Relaxed surfaces of HfMo6S14Br6Cl6 (R-3m)

Miller indices refer to the conventional cell with roughly a = 12.4 Å, c = 19.1 Å. A slab's termination, or an adsorbate's site, needn't be the most stable one. Unless it was free, the lattice is the bulk crystal's, which may come from another functional.

A (12-35) slab (24 Br, 24 Cl, 4 Hf, 24 Mo and 56 S atoms), relaxed in r2SCAN+D4 with the first 90 atoms held:
132
Lattice="9.5655 0 0 -1.4843 31.8891 0 0 0 30.7952" pbc="T T F"
S 2.414 3.609 11.741
S 3.737 18.939 11.809
Cl 6.834 24.483 11.781
Mo 0.017 8.637 11.907
S 7.204 8.413 12.075
Cl 7.069 3.715 12.203
S 6.488 31.813 12.33
S 0.495 3.75 12.358
Mo 3.886 16.511 12.382
Br 0.13 13.677 12.484
Cl 6.834 21.193 12.534
Hf 5.113 22.945 12.626
S -0.895 29.316 12.594
S 1.555 16.575 12.658
Cl 3.391 24.697 12.718
Br 2.014 0.324 12.768
S 1.649 10.251 12.894
S 3.737 14.077 12.922
Mo 6.34 29.379 12.87
Cl 4.641 10.286 13.05
Br 6.475 16.666 13.057
S 4.505 5.588 13.177
Mo 2.127 5.364 13.345
S 6.488 26.952 13.443
S -0.27 10.392 13.511
Cl 3.391 21.408 13.471
S 4.505 2.452 13.895
Mo 2.127 2.726 13.949
Br 0.13 6.987 14.016
Br 0.53 26.783 14.011
Mo 8.098 31.043 14.078
S 5.72 31.318 14.132
S 0.93 23.378 14.516
S 3.737 6.818 14.584
Cl 6.834 12.362 14.556
Mo 8.098 28.406 14.682
S 5.72 28.182 14.85
Br 3.751 17.104 14.971
Cl 5.585 23.483 14.977
S 6.488 19.693 15.105
S -0.989 23.519 15.133
Mo 3.886 4.391 15.157
Br 0.13 1.557 15.259
Cl 6.834 9.073 15.309
S 1.555 4.454 15.433
Hf 5.113 10.825 15.401
S 8.671 17.195 15.369
Cl 3.391 12.577 15.493
Br 0.53 20.092 15.543
Mo 6.34 17.258 15.645
S 3.737 1.956 15.697
S 0.164 30.02 15.669
Br 6.475 4.545 15.831
Cl 3.157 30.055 15.825
S 3.021 25.357 15.952
Mo 0.643 25.133 16.12
Cl 3.391 9.287 16.246
S 6.488 14.831 16.218
S 7.811 30.161 16.286
S 3.021 22.221 16.67
Mo 0.643 22.495 16.724
Br 0.53 14.662 16.786
Br 8.212 26.756 16.791
Mo 8.098 18.923 16.853
S 5.72 19.197 16.907
Cl 6.834 0.242 17.331
S 0.93 11.257 17.291
S 2.253 26.587 17.359
Mo 8.098 16.285 17.457
S 5.72 16.061 17.625
Br 3.751 4.984 17.745
Cl 5.585 11.363 17.752
S 6.488 7.573 17.88
S 8.577 11.399 17.908
Mo 2.401 24.16 17.932
Br 8.212 21.326 18.034
S 8.671 5.075 18.144
Cl 5.35 28.841 18.084
S 0.07 24.223 18.208
Hf 3.628 30.593 18.176
Cl 3.391 0.456 18.268
Br 0.53 7.972 18.318
Mo 6.34 5.138 18.42
S 0.164 17.899 18.444
S 2.253 21.725 18.472
S 3.021 13.236 18.727
Mo 0.643 13.013 18.895
S 6.488 2.711 18.993
Cl 1.907 29.056 19.021
S 7.811 18.04 19.061
Cl 6.119 3.137 7.431
Br 6.666 9.018 8.044
S 2.294 15.748 8.965
Cl 8.625 4.907 9.22
S 8.063 12.009 9.464
Cl 8.338 1.622 9.732
Hf 6.65 3.374 9.707
S 0.407 15.845 9.679
S 0.544 9.504 9.777
Cl 5.204 5.384 9.95
Br 2.052 12.437 10.008
Mo 7.819 9.562 10.11
S 4.476 17.698 10.385
Br 0.545 19.321 10.428
Cl 4.417 22.222 10.433
Cl 4.891 1.875 10.492
Mo 2.108 17.477 10.607
S 7.991 7.119 10.689
Br 5.293 28.888 10.736
S 4.496 14.577 11.118
Br 2.007 7.027 11.24
S 7.199 11.569 11.248
Mo 2.114 14.827 11.186
Mo 0.024 11.256 11.286
S 3.015 10.022 19.467
Mo 0.622 10.367 19.495
Mo 8.107 6.813 19.619
Br 8.202 14.627 19.565
S 5.729 7.069 19.688
Br 3.389 24.679 20.104
Mo 8.117 4.162 20.19
S 2.237 14.439 20.167
Br 0.097 2.306 20.371
S 5.749 3.952 20.419
Cl 4.329 31.269 20.397
Mo 2.421 12 20.666
Br 8.178 9.233 20.793
S 0.131 12.111 21.023
S 0.266 5.8 21.12
S 2.183 9.6 21.272
S 7.941 5.887 21.838
Br 3.92 12.416 22.575

A (12-35) slab (24 Br, 24 Cl, 4 Hf, 24 Mo and 56 S atoms), relaxed in r2SCAN+D4 with the first 90 atoms held:
132
Lattice="9.5655 0 0 -1.4843 31.8891 0 0 0 30.7952" pbc="T T F"
S 2.414 3.609 11.741
S 3.737 18.939 11.809
Cl 6.834 24.483 11.781
Mo 0.017 8.637 11.907
S 7.204 8.413 12.075
Cl 7.069 3.715 12.203
S 6.488 31.813 12.33
S 0.495 3.75 12.358
Mo 3.886 16.511 12.382
Br 0.13 13.677 12.484
Cl 6.834 21.193 12.534
Hf 5.113 22.945 12.626
S -0.895 29.316 12.594
S 1.555 16.575 12.658
Cl 3.391 24.697 12.718
Br 2.014 0.324 12.768
S 1.649 10.251 12.894
S 3.737 14.077 12.922
Mo 6.34 29.379 12.87
Cl 4.641 10.286 13.05
Br 6.475 16.666 13.057
S 4.505 5.588 13.177
Mo 2.127 5.364 13.345
S 6.488 26.952 13.443
S -0.27 10.392 13.511
Cl 3.391 21.408 13.471
S 4.505 2.452 13.895
Mo 2.127 2.726 13.949
Br 0.13 6.987 14.016
Br 0.53 26.783 14.011
Mo 8.098 31.043 14.078
S 5.72 31.318 14.132
S 0.93 23.378 14.516
S 3.737 6.818 14.584
Cl 6.834 12.362 14.556
Mo 8.098 28.406 14.682
S 5.72 28.182 14.85
Br 3.751 17.104 14.971
Cl 5.585 23.483 14.977
S 6.488 19.693 15.105
S -0.989 23.519 15.133
Mo 3.886 4.391 15.157
Br 0.13 1.557 15.259
Cl 6.834 9.073 15.309
S 1.555 4.454 15.433
Hf 5.113 10.825 15.401
S 8.671 17.195 15.369
Cl 3.391 12.577 15.493
Br 0.53 20.092 15.543
Mo 6.34 17.258 15.645
S 3.737 1.956 15.697
S 0.164 30.02 15.669
Br 6.475 4.545 15.831
Cl 3.157 30.055 15.825
S 3.021 25.357 15.952
Mo 0.643 25.133 16.12
Cl 3.391 9.287 16.246
S 6.488 14.831 16.218
S 7.811 30.161 16.286
S 3.021 22.221 16.67
Mo 0.643 22.495 16.724
Br 0.53 14.662 16.786
Br 8.212 26.756 16.791
Mo 8.098 18.923 16.853
S 5.72 19.197 16.907
Cl 6.834 0.242 17.331
S 0.93 11.257 17.291
S 2.253 26.587 17.359
Mo 8.098 16.285 17.457
S 5.72 16.061 17.625
Br 3.751 4.984 17.745
Cl 5.585 11.363 17.752
S 6.488 7.573 17.88
S 8.577 11.399 17.908
Mo 2.401 24.16 17.932
Br 8.212 21.326 18.034
S 8.671 5.075 18.144
Cl 5.35 28.841 18.084
S 0.07 24.223 18.208
Hf 3.628 30.593 18.176
Cl 3.391 0.456 18.268
Br 0.53 7.972 18.318
Mo 6.34 5.138 18.42
S 0.164 17.899 18.444
S 2.253 21.725 18.472
S 3.021 13.236 18.727
Mo 0.643 13.013 18.895
S 6.488 2.711 18.993
Cl 1.907 29.056 19.021
S 7.811 18.04 19.061
Cl 6.102 3.115 7.435
Br 6.659 9.027 8.047
S 2.294 15.749 8.965
Cl 8.616 4.89 9.21
S 8.061 12.011 9.468
Cl 8.339 1.609 9.728
Hf 6.654 3.363 9.707
S 0.406 15.846 9.679
S 0.543 9.505 9.778
Cl 5.198 5.366 9.947
Br 2.052 12.437 10.008
Mo 7.818 9.567 10.111
S 4.476 17.699 10.385
Br 0.544 19.321 10.428
Cl 4.417 22.227 10.432
Cl 4.9 1.859 10.502
Mo 2.108 17.477 10.607
S 7.99 7.125 10.688
Br 5.287 28.89 10.74
S 4.496 14.578 11.118
Br 2.006 7.027 11.24
Mo 2.114 14.827 11.186
Mo 0.025 11.257 11.287
S 7.2 11.572 11.253
S 3.014 10.018 19.475
Mo 0.621 10.369 19.498
Mo 8.107 6.814 19.618
Br 8.2 14.63 19.563
S 5.728 7.07 19.687
Br 3.39 24.678 20.103
Mo 8.117 4.164 20.19
S 2.235 14.436 20.169
Br 0.099 2.308 20.373
S 5.75 3.952 20.419
Cl 4.327 31.264 20.398
Mo 2.421 12.001 20.665
Br 8.175 9.232 20.792
S 0.129 12.114 21.024
S 0.264 5.8 21.12
S 2.177 9.605 21.28
S 7.94 5.889 21.837
Br 4.128 12.377 22.407

A (01-12) slab (12 Br, 12 Cl, 2 Hf, 12 Mo and 28 S atoms), relaxed in r2SCAN+D4 with the first 42 atoms held:
66
Lattice="9.5655 0 0 0 12.434 0 0 0 32.6271" pbc="T T F"
S 2.414 0 11.851
Br 2.014 3.432 12.119
Br 2.014 9.002 12.119
Cl 7.069 0 12.324
S 0.495 0 12.484
Mo 0.017 4.864 13.135
Mo 0.017 7.57 13.135
S 7.204 4.608 13.248
S 7.204 7.826 13.248
S 4.505 1.609 13.692
S 4.505 10.825 13.692
Mo 2.127 1.353 13.806
Mo 2.127 11.081 13.806
S 1.649 6.217 14.457
Cl 4.641 6.217 14.617
Br 0.13 2.785 14.822
Br 0.13 9.649 14.822
S 9.295 6.217 15.09
S 3.737 2.494 15.338
S 3.737 9.94 15.338
Mo 3.886 0 15.355
S 1.555 0 15.638
Br 6.475 0 16.047
Cl 6.834 4.53 16.548
Cl 6.834 7.904 16.548
Hf 5.113 6.217 17.029
Cl 3.391 4.53 17.509
Cl 3.391 7.904 17.509
Br 3.751 0 18.011
S 8.671 0 18.419
Mo 6.34 0 18.702
S 6.488 2.494 18.719
S 6.488 9.94 18.719
S 0.93 6.217 18.968
Br 0.53 2.785 19.235
Br 0.53 9.649 19.235
Cl 5.585 6.217 19.441
S 8.577 6.217 19.6
Mo 8.098 1.353 20.251
Mo 8.098 11.081 20.251
S 5.72 1.609 20.365
S 5.72 10.825 20.365
Cl 5.843 0 7.579
Cl 8.348 1.645 9.49
Br 6.586 6.217 9.521
Cl 8.348 10.789 9.49
Hf 6.545 0 9.815
Cl 4.956 1.78 10.46
Cl 4.956 10.654 10.46
S 0.516 6.217 11.258
S 7.981 3.704 11.602
Mo 7.793 6.217 11.613
S 7.981 8.73 11.602
S 3.028 4.546 20.79
S 3.028 7.888 20.79
Mo 0.634 4.864 20.919
Mo 0.634 7.57 20.919
S 0.216 0 21.531
Br 8.185 3.449 21.926
Br 8.185 8.985 21.926
S 7.882 0 22.22
Mo 2.441 6.217 22.395
S 2.216 3.743 22.476
S 2.216 8.691 22.476
S 0.149 6.217 22.802
Br 4.221 6.217 24.12
